Relaxed structures from a DFT study of interstitial H in amorphous In-Ga-Zn oxide (In:Ga:Zn = 10:1:1)

They can include metastable forms and reference structures, such as a clean host or a free molecule. Learned potentials proposed many of the starting structures, and made any amorphous part.

A periodic cell (Ga6HIn60O105Zn6, charge +1), relaxed in r2SCAN:
178
Lattice="13.4252 0 0 0 13.4252 0 0 0 13.4252" pbc="T T T"
O 6.967 5.789 0.005
O 6.316 10.355 0.023
O 5.802 0.302 0.222
In 10.412 3.274 0.189
O 11.457 12.438 0.159
O 12.358 3.997 0.302
In 0.387 2.457 0.521
O 0.863 6.411 0.527
O 1.857 0.426 0.694
O 9.89 1.395 0.819
In 9.081 6.053 0.802
O 3.219 9.285 0.861
In 2.735 7.197 0.981
O 11.072 6.877 1.113
In 3.923 13.214 1.154
In 6.142 2.236 1.275
O 0.983 11.05 1.429
In 7.222 12.669 1.457
O 3.849 5.472 1.583
O 4.131 1.947 1.676
In 12.871 5.488 1.653
In 5.861 5.922 1.744
In 12.383 10.577 1.694
O 10.444 9.699 1.775
In 2.967 3.615 1.876
In 11.071 0.171 1.99
O 9.616 4.268 1.952
In 5.492 9.847 1.957
O 12.915 1.365 2.116
O 0.932 3.779 2.223
O 5.422 11.984 2.341
In 0.912 13.116 2.543
O 7.206 1.095 2.601
O 6.272 3.976 2.569
O 8.979 12.399 2.582
O 7.91 6.296 2.665
O 5.532 7.741 2.674
In 2.286 10.017 2.766
O 2.815 12.213 2.844
O 7.399 9.664 2.881
H 11.016 3.897 3.01
O 2.257 7.75 2.967
In 11.113 7.914 2.973
O 12.382 12.261 2.97
O 12.807 9.08 3.133
In 9.251 10.467 3.401
In 8.184 4.274 3.466
O 12.541 6.38 3.5
Ga 7.551 7.931 3.503
O 4.25 9.87 3.728
O 1.701 1.206 3.826
O 11.643 3.74 3.757
In 0.148 2.597 3.888
In 8.517 0.581 4.041
O 10.569 0.817 4.012
O 9.432 8.328 4.115
O 3.457 3.408 4.293
Zn 5.243 4.092 4.265
In 3.923 7.8 4.321
In 0.597 7.912 4.421
In 4.164 12.018 4.403
O 1.674 9.691 4.732
O 4.644 0.663 4.949
Ga 3.11 1.67 4.914
O 8.771 2.763 4.906
O 4.493 5.794 4.923
O 10.273 11.322 4.978
Zn 10.751 2.523 5.051
O 0.696 4.25 5.072
In 11.718 12.792 5.101
O 6.893 4.592 5.274
In 12.346 5.311 5.33
O 7.042 7.661 5.255
O 0.228 12.426 5.433
In 2.545 4.993 5.576
O 12.484 1.579 5.735
O 2.243 7.091 5.651
O 7.973 13.225 5.846
O 5.425 11.511 5.952
O 13.053 7.093 6.1
O 8.074 9.981 6.062
In 6.105 9.576 6.28
O 2.738 12.204 6.276
Ga 7.805 3.415 6.413
In 5.92 6.277 6.442
O 4.608 8.141 6.38
In 8.885 8.123 6.416
In 1.069 10.709 6.379
In 6.052 0.255 6.468
O 2.193 1.871 6.528
O 11.15 4.028 6.495
O 10.487 6.84 6.459
In 9.107 11.601 6.705
In 1.057 0.191 6.921
O 12.748 9.669 6.976
O 6.723 2.171 7.216
Ga 11.887 8.066 7.234
In 2.758 7.839 7.547
O 10.923 12.435 7.476
In 12.25 2.582 7.583
O 8.602 4.507 7.637
O 2.768 5.066 7.678
In 3.963 11.344 7.76
O 0.191 4.103 7.92
O 7.161 7.44 7.891
In 10.481 5.439 8.016
O 10.235 9.096 7.982
O 2.385 9.852 7.972
O 5.724 4.911 8.193
Zn 12.08 11.026 8.175
O 0.462 12.017 8.17
In 1.979 3.044 8.301
O 5.711 10.133 8.347
O 5.307 12.989 8.264
O 0.349 1.512 8.748
O 8.412 11.917 8.679
O 12.197 6.989 8.772
O 10.829 1.7 8.904
O 3.807 2.326 8.895
In 5.899 2.853 9.048
In 0.497 5.679 9.102
In 7.588 5.692 9.106
O 4.169 7.339 9.173
Zn 6.587 11.759 9.191
In 9.9 13.224 9.195
O 1.498 7.492 9.348
In 3.988 5.252 9.443
In 6.007 8.447 9.57
O 11.05 4.273 9.679
O 9.447 6.555 9.661
O 3.192 11.977 9.654
In 4.052 0.418 9.822
In 1.347 11.046 9.786
In 9.726 8.729 9.958
O 12.66 10.249 9.986
O 7.652 3.765 10.163
In 9.549 2.865 10.266
O 2.088 4.459 10.284
O 5.852 1.275 10.364
In 12.457 1.381 10.455
In 13.142 8.238 10.506
O 8.791 0.855 10.748
O 6.475 6.472 10.74
O 7.736 9.042 10.689
O 11.368 12.966 10.725
O 4.801 3.996 10.935
In 3.085 8.101 10.858
In 11.016 5.793 11.122
O 13.202 6.045 11.12
O 4.731 9.337 11.135
O 6.334 11.837 11.133
O 11.186 7.879 11.33
O 1.522 9.4 11.3
O 2.978 1.084 11.464
Zn 3.199 2.991 11.531
O 9.997 10.29 11.65
O 10.913 2.228 11.761
In 12.068 11.293 11.831
O 0.855 12.017 11.753
In 6.954 0.601 11.895
In 6.601 4.41 11.916
Zn 7.452 7.433 12.046
O 0.216 1.445 12.108
In 7.977 10.694 12.091
Ga 5.036 10.867 12.131
In 1.415 5.317 12.242
Ga 1.602 0.219 12.285
O 3.042 6.675 12.312
In 10.108 0.258 12.465
O 9.677 4.908 12.471
O 7.116 2.655 12.919
O 3.624 11.769 12.906
O 8.303 12.616 12.981
O 2.148 3.545 13.149
O 12.544 9.717 13.141
In 1.889 10.536 13.053
In 10.659 8.736 13.234
O 8.734 7.935 13.296

A periodic cell (Ga6HIn60O105Zn6, charge +1), relaxed in HSE06:
178
Lattice="13.4252 0 0 0 13.4252 0 0 0 13.4252" pbc="T T T"
O 6.968 5.797 0.012
O 6.32 10.253 0.006
O 11.434 12.474 0.134
O 5.801 0.335 0.218
In 10.409 3.287 0.188
O 12.345 3.992 0.341
In 0.373 2.477 0.495
O 0.876 6.376 0.526
O 1.906 0.409 0.679
O 9.909 1.412 0.81
In 9.093 6.056 0.81
O 3.118 9.258 0.835
In 2.723 7.191 0.98
O 11.078 6.888 1.136
In 3.951 13.187 1.145
In 6.134 2.263 1.275
O 0.992 11.064 1.433
In 7.234 12.725 1.448
O 3.872 5.482 1.543
In 12.862 5.507 1.639
O 4.135 1.974 1.67
In 2.977 3.636 1.743
In 12.412 10.564 1.724
In 5.878 5.952 1.752
O 10.476 9.706 1.793
In 11.108 0.191 1.958
O 9.608 4.274 1.953
In 5.571 9.859 1.999
O 12.954 1.364 2.085
O 0.974 3.76 2.193
O 5.462 11.974 2.278
In 0.947 13.124 2.505
O 7.23 1.139 2.582
O 6.276 4.003 2.568
O 8.964 12.405 2.569
O 7.928 6.306 2.679
O 5.532 7.756 2.672
In 2.3 10.006 2.742
O 2.84 12.214 2.838
O 7.441 9.648 2.927
O 12.407 12.28 2.949
H 11.05 3.887 3.008
O 2.277 7.732 2.982
In 11.133 7.91 2.99
O 12.826 9.056 3.131
In 9.282 10.488 3.382
In 8.182 4.276 3.464
O 12.553 6.362 3.489
Ga 7.635 7.928 3.554
O 11.676 3.722 3.747
O 4.244 9.879 3.7
O 1.678 1.175 3.867
In 0.184 2.606 3.854
In 8.53 0.585 4.014
O 10.572 0.824 3.964
O 9.48 8.353 4.133
Zn 5.242 4.091 4.265
In 3.943 7.806 4.311
O 3.482 3.386 4.41
In 0.622 7.909 4.419
In 4.076 11.989 4.471
O 1.663 9.706 4.708
O 8.779 2.777 4.904
O 4.511 5.813 4.914
O 4.604 0.618 4.978
Ga 3.09 1.653 4.95
Zn 10.757 2.527 5.038
O 10.237 11.387 4.966
O 0.729 4.232 5.065
In 11.716 12.814 5.058
O 6.904 4.594 5.271
In 12.394 5.289 5.316
O 7.092 7.665 5.29
O 0.178 12.399 5.494
In 2.575 4.997 5.573
O 12.439 1.577 5.743
O 2.254 7.088 5.673
O 7.931 13.242 5.795
O 5.396 11.482 5.96
O 13.026 7.094 6.055
O 8.078 9.99 6.155
In 6.115 9.581 6.318
O 2.708 12.158 6.278
Ga 7.798 3.415 6.411
In 5.943 6.279 6.428
O 4.631 8.142 6.361
In 1.047 10.679 6.382
In 6.035 0.253 6.465
O 11.182 4.056 6.495
O 10.465 6.868 6.508
In 8.885 8.151 6.507
O 2.175 1.792 6.572
In 9.076 11.664 6.692
In 1.021 0.149 6.958
O 12.741 9.646 6.985
O 6.709 2.173 7.213
Ga 11.887 8.047 7.235
In 2.785 7.85 7.545
O 10.885 12.417 7.511
In 12.241 2.577 7.584
O 8.6 4.5 7.639
O 2.781 5.005 7.66
In 3.945 11.331 7.767
O 7.154 7.436 7.914
O 0.191 4.08 7.951
In 10.47 5.43 8.008
O 10.248 9.097 8.047
O 2.384 9.839 7.955
O 5.738 4.913 8.18
Zn 12.051 11 8.179
O 0.45 11.982 8.189
O 5.274 12.983 8.243
In 1.972 3.023 8.278
O 5.689 10.122 8.368
O 8.355 12.025 8.638
O 0.314 1.499 8.759
O 12.224 6.983 8.768
O 10.818 1.709 8.909
O 3.796 2.339 8.919
In 5.901 2.851 9.049
In 0.502 5.665 9.109
In 7.591 5.686 9.111
O 4.166 7.323 9.168
Zn 6.559 11.766 9.202
In 9.887 13.239 9.204
O 1.504 7.474 9.333
In 3.988 5.238 9.402
In 6.004 8.436 9.583
O 3.156 11.998 9.625
O 11.027 4.288 9.677
O 9.448 6.554 9.662
In 4.042 0.419 9.803
In 1.33 11.053 9.807
In 9.719 8.716 9.997
O 12.649 10.248 10.013
O 7.655 3.765 10.169
O 5.853 1.251 10.335
In 9.55 2.87 10.265
O 2.095 4.479 10.273
In 12.442 1.369 10.464
In 13.136 8.234 10.461
O 6.497 6.467 10.746
O 7.73 9.038 10.703
O 11.346 12.969 10.73
O 8.786 0.875 10.767
In 3.068 8.093 10.845
O 4.811 4.009 10.903
In 11.011 5.804 11.108
O 13.2 6.041 11.111
O 4.714 9.311 11.121
O 6.325 11.808 11.151
O 11.2 7.88 11.337
O 1.517 9.402 11.278
O 2.964 1.082 11.433
Zn 3.187 2.994 11.46
O 9.977 10.281 11.678
O 10.911 2.241 11.755
In 12.043 11.297 11.841
O 0.855 12.019 11.763
In 6.937 0.626 11.891
In 6.585 4.439 11.905
O 0.211 1.436 12.111
Zn 7.439 7.452 12.075
In 7.966 10.699 12.102
Ga 5.04 10.815 12.144
In 1.423 5.337 12.215
Ga 1.606 0.222 12.282
O 3.023 6.691 12.306
In 10.087 0.277 12.462
O 9.712 4.928 12.488
O 7.061 2.683 12.907
O 3.638 11.728 12.913
In 1.875 10.536 13.044
O 8.278 12.633 12.971
O 2.131 3.55 13.097
In 10.67 8.739 13.248
O 12.523 9.749 13.167
O 8.768 7.918 13.302

A periodic cell (Ga6HIn60O105Zn6, charge -1), relaxed in r2SCAN:
178
Lattice="13.4252 0 0 0 13.4252 0 0 0 13.4252" pbc="T T T"
In 10.209 3.226 0.22
O 11.442 12.38 0.237
O 5.705 0.447 0.336
O 12.186 3.969 0.319
In 0.324 2.587 0.444
O 0.761 6.365 0.377
O 2.113 0.411 0.704
In 9.02 6.045 0.753
O 3.135 9.296 0.809
O 9.884 1.307 0.923
In 2.586 7.232 0.892
O 11.006 6.867 1.116
In 3.97 12.894 1.103
In 6.301 2.375 1.179
In 3.154 3.73 1.373
O 0.976 11.124 1.433
In 12.809 5.463 1.62
O 3.788 5.673 1.603
In 7.221 12.77 1.565
In 5.829 5.893 1.728
In 12.363 10.626 1.715
O 9.309 4.221 1.813
O 10.427 9.719 1.769
In 11.255 0.264 2.008
O 13.113 1.361 2.045
O 1.062 3.896 2.006
In 5.52 9.775 1.955
O 5.468 11.896 2.272
H 3.8 2.417 2.357
O 6.218 3.976 2.645
In 1.028 13.168 2.597
O 7.144 1.194 2.661
O 7.894 6.306 2.657
O 5.564 7.731 2.666
O 8.912 12.427 2.709
In 2.243 10.004 2.756
O 2.194 7.797 2.894
O 7.413 9.655 2.875
O 2.867 12.181 2.868
In 11.102 7.908 2.974
O 12.463 12.304 3.008
O 12.78 9.088 3.108
In 9.245 10.476 3.418
In 8.174 4.304 3.512
O 12.552 6.392 3.462
Ga 7.575 7.926 3.502
In 0.408 2.779 3.678
O 4.228 9.841 3.697
O 11.942 3.637 3.831
In 8.586 0.701 4.043
O 10.659 0.838 3.998
O 1.75 1.238 3.986
O 9.438 8.345 4.109
In 3.923 7.756 4.23
Zn 5.22 3.941 4.34
In 0.584 7.898 4.401
In 4.119 11.931 4.512
O 1.561 9.735 4.692
O 4.555 5.782 4.81
O 8.857 2.783 4.925
Zn 10.93 2.536 5.036
O 0.936 4.309 4.988
O 10.295 11.283 5.005
O 4.578 0.561 5.068
In 11.696 12.767 5.107
O 3.723 3.255 5.233
In 12.478 5.165 5.245
Ga 3.031 1.551 5.317
O 6.937 4.566 5.302
O 7.079 7.666 5.254
O 2.285 7.156 5.529
O 0.213 12.456 5.485
In 2.679 5.043 5.673
O 8.026 13.297 5.834
O 5.571 11.507 5.923
O 13.107 6.96 6.089
O 8.087 9.992 6.068
O 2.827 11.968 6.212
O 12.166 1.353 6.265
O 4.635 8.11 6.332
In 6.115 9.551 6.266
Ga 7.848 3.384 6.436
In 5.953 6.261 6.388
O 10.476 6.91 6.442
In 1.072 10.743 6.394
In 6.089 0.219 6.487
O 11.159 4.095 6.523
In 8.885 8.161 6.468
In 9.078 11.643 6.693
O 1.986 1.584 6.846
O 12.773 9.585 6.93
In 0.437 0.287 7.128
Ga 11.936 7.983 7.165
O 6.787 2.134 7.276
In 2.772 7.817 7.493
O 10.886 12.307 7.588
O 8.589 4.504 7.671
O 2.652 5.553 7.703
In 3.962 11.29 7.791
In 12.012 2.735 7.88
O 0.252 4.001 7.856
O 7.206 7.427 7.88
In 10.445 5.49 7.99
O 2.361 9.814 8.008
O 5.69 4.932 8.119
O 10.284 9.135 8.065
Zn 11.949 10.799 8.197
O 0.352 11.934 8.207
O 5.703 10.102 8.338
O 5.317 12.961 8.296
In 1.864 2.851 8.568
O 8.327 11.917 8.645
O 3.828 2.283 8.739
O 12.179 6.912 8.708
In 0.583 5.71 8.884
O 0.157 1.534 9.016
In 5.861 2.858 9.045
O 10.663 1.617 9.057
In 7.549 5.658 9.138
O 4.163 7.381 9.15
Zn 6.554 11.695 9.238
In 9.85 13.12 9.266
In 3.956 5.296 9.375
O 1.431 7.559 9.358
In 6.018 8.409 9.549
O 10.997 4.165 9.606
O 3.15 11.968 9.644
O 9.443 6.519 9.669
In 4.008 0.418 9.76
In 1.31 11.007 9.788
In 9.717 8.693 10.002
O 12.614 10.182 10.03
O 2.038 4.498 10.104
O 7.583 3.744 10.206
In 9.426 2.798 10.369
O 5.713 1.351 10.522
In 13.113 8.165 10.489
In 12.322 1.306 10.647
O 4.831 4.002 10.733
O 6.424 6.536 10.682
O 7.735 9.061 10.677
O 8.723 0.707 10.827
In 3.04 8.116 10.79
O 11.277 12.892 10.843
O 13.166 5.958 10.986
O 4.698 9.32 11.047
In 11.029 5.709 11.079
O 6.327 11.809 11.185
O 1.487 9.397 11.303
O 2.886 1.122 11.36
O 11.18 7.82 11.352
O 9.989 10.261 11.735
O 0.844 12.026 11.766
In 6.902 0.518 11.925
O 10.794 2.166 11.854
Zn 3.674 2.827 11.853
In 12.062 11.244 11.872
In 6.472 4.194 12.049
Zn 7.403 7.366 12.043
In 1.407 5.298 12.062
Ga 5.017 10.767 12.088
O 2.995 6.671 12.232
In 7.957 10.581 12.195
Ga 1.634 0.219 12.327
O 0.13 1.304 12.27
O 9.661 4.899 12.415
In 10.005 0.158 12.577
O 3.61 11.69 12.816
O 7.554 2.514 12.891
O 2.082 3.514 12.938
In 1.803 10.513 13.046
O 8.197 12.529 13.1
O 12.571 9.691 13.186
O 8.692 7.953 13.262
In 10.667 8.697 13.259
O 4.891 3.391 13.407
O 6.938 5.753 13.392
O 6.238 10.159 13.399

A periodic cell (Ga6HIn60O105Zn6, charge -1), relaxed in HSE06:
178
Lattice="13.4252 0 0 0 13.4252 0 0 0 13.4252" pbc="T T T"
In 10.23 3.241 0.228
O 11.433 12.415 0.22
O 5.693 0.463 0.332
O 12.193 3.971 0.343
In 0.333 2.615 0.418
O 0.772 6.364 0.359
O 2.149 0.385 0.681
In 9.03 6.043 0.761
O 3.041 9.274 0.781
O 9.915 1.328 0.92
In 2.583 7.229 0.885
O 11.014 6.875 1.12
In 3.988 12.853 1.079
In 6.275 2.392 1.163
In 3.161 3.763 1.339
O 0.989 11.138 1.43
In 12.824 5.486 1.592
O 3.811 5.688 1.56
In 7.22 12.81 1.552
In 5.844 5.92 1.745
In 12.391 10.626 1.723
O 9.304 4.225 1.81
O 10.458 9.738 1.772
In 11.314 0.302 1.973
O 13.164 1.368 2.004
O 1.076 3.91 1.98
In 5.6 9.767 2.006
O 5.501 11.871 2.208
H 3.788 2.465 2.35
O 7.168 1.231 2.63
O 6.209 3.99 2.632
In 1.07 13.179 2.554
O 7.908 6.305 2.681
O 5.549 7.733 2.682
In 2.255 9.996 2.735
O 8.864 12.415 2.714
O 2.219 7.784 2.899
O 7.449 9.617 2.944
O 2.895 12.184 2.858
In 11.133 7.905 2.966
O 12.492 12.327 2.978
O 12.81 9.062 3.07
O 12.56 6.368 3.435
In 9.273 10.483 3.4
In 8.16 4.286 3.499
In 0.456 2.797 3.646
Ga 7.689 7.905 3.583
O 4.22 9.848 3.675
O 11.983 3.591 3.854
In 8.594 0.7 4.013
O 10.663 0.83 3.957
O 1.739 1.23 3.989
O 9.508 8.367 4.105
In 3.938 7.761 4.228
Zn 5.208 3.943 4.344
In 0.614 7.892 4.372
In 4.074 11.913 4.543
O 1.531 9.752 4.661
O 4.56 5.786 4.83
O 8.863 2.788 4.919
Zn 10.937 2.515 5.042
O 0.967 4.315 4.974
O 10.262 11.334 4.997
In 11.702 12.764 5.044
O 4.541 0.538 5.102
O 3.704 3.251 5.237
In 12.506 5.138 5.217
Ga 3.008 1.55 5.335
O 6.933 4.55 5.289
O 7.156 7.651 5.317
O 2.303 7.174 5.535
O 0.175 12.437 5.521
In 2.692 5.057 5.676
O 7.988 13.318 5.786
O 5.56 11.492 5.904
O 13.096 6.952 6.016
O 8.094 9.999 6.158
O 2.806 11.916 6.221
O 12.119 1.334 6.3
O 4.673 8.107 6.319
In 6.125 9.565 6.291
Ga 7.843 3.383 6.431
In 5.98 6.259 6.383
In 1.046 10.719 6.394
In 6.073 0.208 6.488
O 11.192 4.12 6.533
O 10.456 6.955 6.5
In 8.878 8.199 6.644
In 9.048 11.704 6.682
O 1.955 1.542 6.861
O 12.744 9.569 6.934
In 0.386 0.267 7.149
Ga 11.975 7.943 7.134
O 6.775 2.138 7.27
In 2.807 7.812 7.491
O 10.836 12.28 7.638
O 8.581 4.524 7.651
O 2.656 5.568 7.695
In 3.933 11.269 7.804
In 12.003 2.738 7.889
O 0.259 3.981 7.886
O 7.2 7.429 7.932
In 10.44 5.487 7.987
O 2.352 9.786 7.993
O 5.699 4.938 8.112
O 10.241 9.166 8.163
Zn 11.895 10.76 8.211
O 0.334 11.908 8.206
O 5.269 12.943 8.27
O 5.679 10.093 8.355
In 1.848 2.816 8.573
O 8.245 12.07 8.591
O 3.814 2.285 8.743
O 12.215 6.903 8.686
In 0.603 5.691 8.896
O 0.131 1.524 9.028
In 5.859 2.849 9.039
O 10.656 1.627 9.072
In 7.553 5.647 9.152
O 4.162 7.369 9.161
Zn 6.522 11.704 9.245
In 9.827 13.139 9.276
In 3.961 5.287 9.354
O 1.431 7.542 9.367
O 10.979 4.174 9.602
In 6.011 8.398 9.571
O 3.109 11.983 9.621
In 3.995 0.414 9.739
O 9.45 6.513 9.674
In 1.282 11.021 9.795
O 2.057 4.493 10.093
In 9.701 8.675 10.068
O 12.6 10.18 10.053
O 7.59 3.737 10.205
In 9.428 2.801 10.38
In 13.104 8.161 10.443
O 5.725 1.309 10.472
In 12.306 1.293 10.659
O 4.845 3.996 10.708
O 6.441 6.52 10.695
O 7.721 9.055 10.71
In 3.024 8.12 10.782
O 11.253 12.893 10.85
O 8.725 0.722 10.855
O 13.162 5.942 10.974
In 11.029 5.709 11.073
O 4.692 9.292 11.053
O 6.325 11.781 11.206
O 2.892 1.116 11.345
O 1.484 9.414 11.277
O 11.199 7.814 11.361
Zn 3.661 2.834 11.829
O 9.969 10.248 11.769
O 0.838 12.037 11.768
In 6.889 0.538 11.922
O 10.796 2.178 11.857
In 12.036 11.248 11.877
In 6.459 4.213 12.043
In 1.415 5.317 12.038
Zn 7.38 7.377 12.079
Ga 5.03 10.718 12.111
O 2.981 6.682 12.217
In 7.947 10.594 12.207
Ga 1.636 0.227 12.317
O 0.147 1.329 12.253
O 9.694 4.906 12.432
In 9.989 0.175 12.585
O 3.622 11.644 12.819
O 7.509 2.523 12.877
O 2.075 3.538 12.919
In 1.781 10.516 13.03
O 8.182 12.546 13.095
O 12.557 9.721 13.195
O 8.724 7.923 13.267
In 10.678 8.695 13.272
O 4.878 3.396 13.382
O 6.937 5.75 13.408
O 6.254 10.085 13.406

A periodic cell (Ga6In60O105Zn6), relaxed in r2SCAN:
177
Lattice="13.4252 0 0 0 13.4252 0 0 0 13.4252" pbc="T T T"
O 6.917 5.785 0.018
In 10.231 3.26 0.197
O 11.433 12.4 0.208
O 5.75 0.431 0.308
O 12.197 3.979 0.334
In 0.283 2.545 0.444
O 4.504 3.033 0.38
O 0.803 6.267 0.463
O 2.118 0.443 0.694
In 9.021 6.073 0.762
O 3.118 9.34 0.785
O 9.866 1.345 0.876
In 2.56 7.307 0.874
O 11.014 6.88 1.12
In 3.987 12.909 1.067
In 6.306 2.394 1.183
In 2.951 3.979 1.291
O 0.974 11.157 1.411
In 7.247 12.789 1.535
O 3.814 5.78 1.608
In 12.754 5.457 1.66
In 12.369 10.643 1.695
O 9.307 4.238 1.791
In 5.855 5.942 1.793
O 10.437 9.736 1.754
In 11.193 0.249 1.994
In 5.555 9.817 1.963
O 13.07 1.353 2.054
O 1.07 3.808 2.06
O 5.489 11.932 2.262
O 7.152 1.207 2.647
O 6.223 4 2.64
In 1.014 13.167 2.565
O 7.922 6.339 2.684
O 5.6 7.781 2.707
In 2.25 10.041 2.738
O 8.971 12.475 2.657
O 2.878 12.205 2.837
O 2.205 7.835 2.889
O 7.442 9.698 2.881
In 11.112 7.945 2.97
O 12.437 12.312 2.99
O 12.799 9.114 3.093
In 9.273 10.52 3.399
In 8.19 4.331 3.503
O 12.557 6.431 3.474
Ga 7.595 7.969 3.523
In 0.364 2.728 3.742
O 4.236 9.877 3.679
O 11.944 3.697 3.774
O 1.784 1.244 3.925
In 8.587 0.723 4.031
O 10.656 0.877 3.99
O 9.457 8.391 4.116
In 3.926 7.803 4.238
Zn 5.262 3.995 4.361
In 0.598 7.933 4.397
In 4.114 11.955 4.497
O 1.594 9.758 4.682
O 4.567 5.82 4.82
O 8.854 2.811 4.902
O 4.605 0.589 5.027
Zn 10.919 2.592 4.978
O 3.668 3.285 5.007
O 0.924 4.303 4.991
O 10.297 11.328 4.992
In 11.711 12.804 5.092
In 12.49 5.199 5.24
Ga 3.056 1.568 5.259
O 6.941 4.6 5.303
O 7.103 7.688 5.276
O 0.232 12.475 5.443
O 2.295 7.173 5.525
In 2.675 5.061 5.64
O 8.024 13.309 5.809
O 5.545 11.52 5.93
O 13.135 6.986 6.094
O 8.087 10.026 6.068
O 12.265 1.407 6.171
O 2.814 12.035 6.2
O 4.643 8.136 6.342
In 6.125 9.577 6.29
Ga 7.858 3.407 6.42
In 5.95 6.293 6.402
O 10.498 6.94 6.421
In 8.913 8.203 6.447
In 1.081 10.765 6.375
In 6.094 0.235 6.464
O 11.157 4.105 6.481
In 9.085 11.671 6.684
O 2.05 1.636 6.811
O 12.765 9.627 6.898
In 0.518 0.306 7.075
Ga 11.95 8.02 7.143
O 6.792 2.156 7.246
In 2.794 7.816 7.498
O 8.607 4.547 7.626
O 10.889 12.36 7.562
O 2.691 5.526 7.684
In 12.038 2.735 7.814
O 0.236 4.048 7.822
In 3.96 11.324 7.767
O 7.177 7.46 7.898
In 10.469 5.512 7.957
O 10.271 9.177 8.04
O 2.378 9.831 7.982
O 5.699 4.929 8.16
Zn 11.959 10.854 8.165
O 0.362 11.968 8.175
O 5.301 13.006 8.27
O 5.695 10.13 8.352
In 1.863 2.919 8.523
O 8.322 11.955 8.636
O 12.181 6.962 8.692
O 3.834 2.401 8.775
In 0.576 5.751 8.852
O 0.186 1.565 8.965
O 10.693 1.642 9.011
In 5.899 2.861 9.037
In 7.578 5.691 9.095
O 4.184 7.342 9.178
Zn 6.54 11.743 9.219
In 9.848 13.157 9.246
O 1.438 7.586 9.323
In 3.956 5.241 9.413
O 11.008 4.207 9.581
O 9.455 6.559 9.628
In 6.005 8.421 9.551
O 3.141 12.014 9.612
In 3.983 0.473 9.723
In 1.315 11.034 9.759
In 9.714 8.735 9.977
O 12.609 10.221 9.998
O 7.62 3.757 10.135
O 2.009 4.546 10.083
In 9.469 2.828 10.32
O 5.724 1.343 10.463
In 13.1 8.207 10.45
In 12.351 1.328 10.601
O 6.495 6.454 10.742
O 7.721 9.047 10.686
O 8.728 0.771 10.81
In 3.03 8.125 10.775
O 11.282 12.923 10.809
O 4.811 4.016 10.916
O 13.135 6.022 10.968
In 10.999 5.754 11.051
O 4.702 9.308 11.06
O 6.327 11.82 11.168
O 11.164 7.859 11.334
O 1.481 9.417 11.271
O 2.888 1.129 11.356
O 9.978 10.286 11.702
O 0.842 12.04 11.742
O 10.825 2.208 11.821
In 12.059 11.271 11.847
In 6.895 0.549 11.896
In 6.596 4.382 11.933
Zn 3.652 2.796 11.963
In 1.344 5.337 12.031
Zn 7.418 7.439 12.051
Ga 5.019 10.778 12.078
O 2.936 6.702 12.237
In 7.955 10.627 12.167
Ga 1.637 0.224 12.316
O 0.114 1.281 12.256
O 9.633 4.925 12.394
In 10.026 0.192 12.537
O 7.394 2.63 12.842
O 3.608 11.709 12.788
O 1.957 3.543 12.879
In 1.791 10.538 13.017
O 8.217 12.569 13.058
In 10.668 8.724 13.244
O 12.573 9.713 13.161
O 8.701 7.977 13.289
O 6.248 10.182 13.391
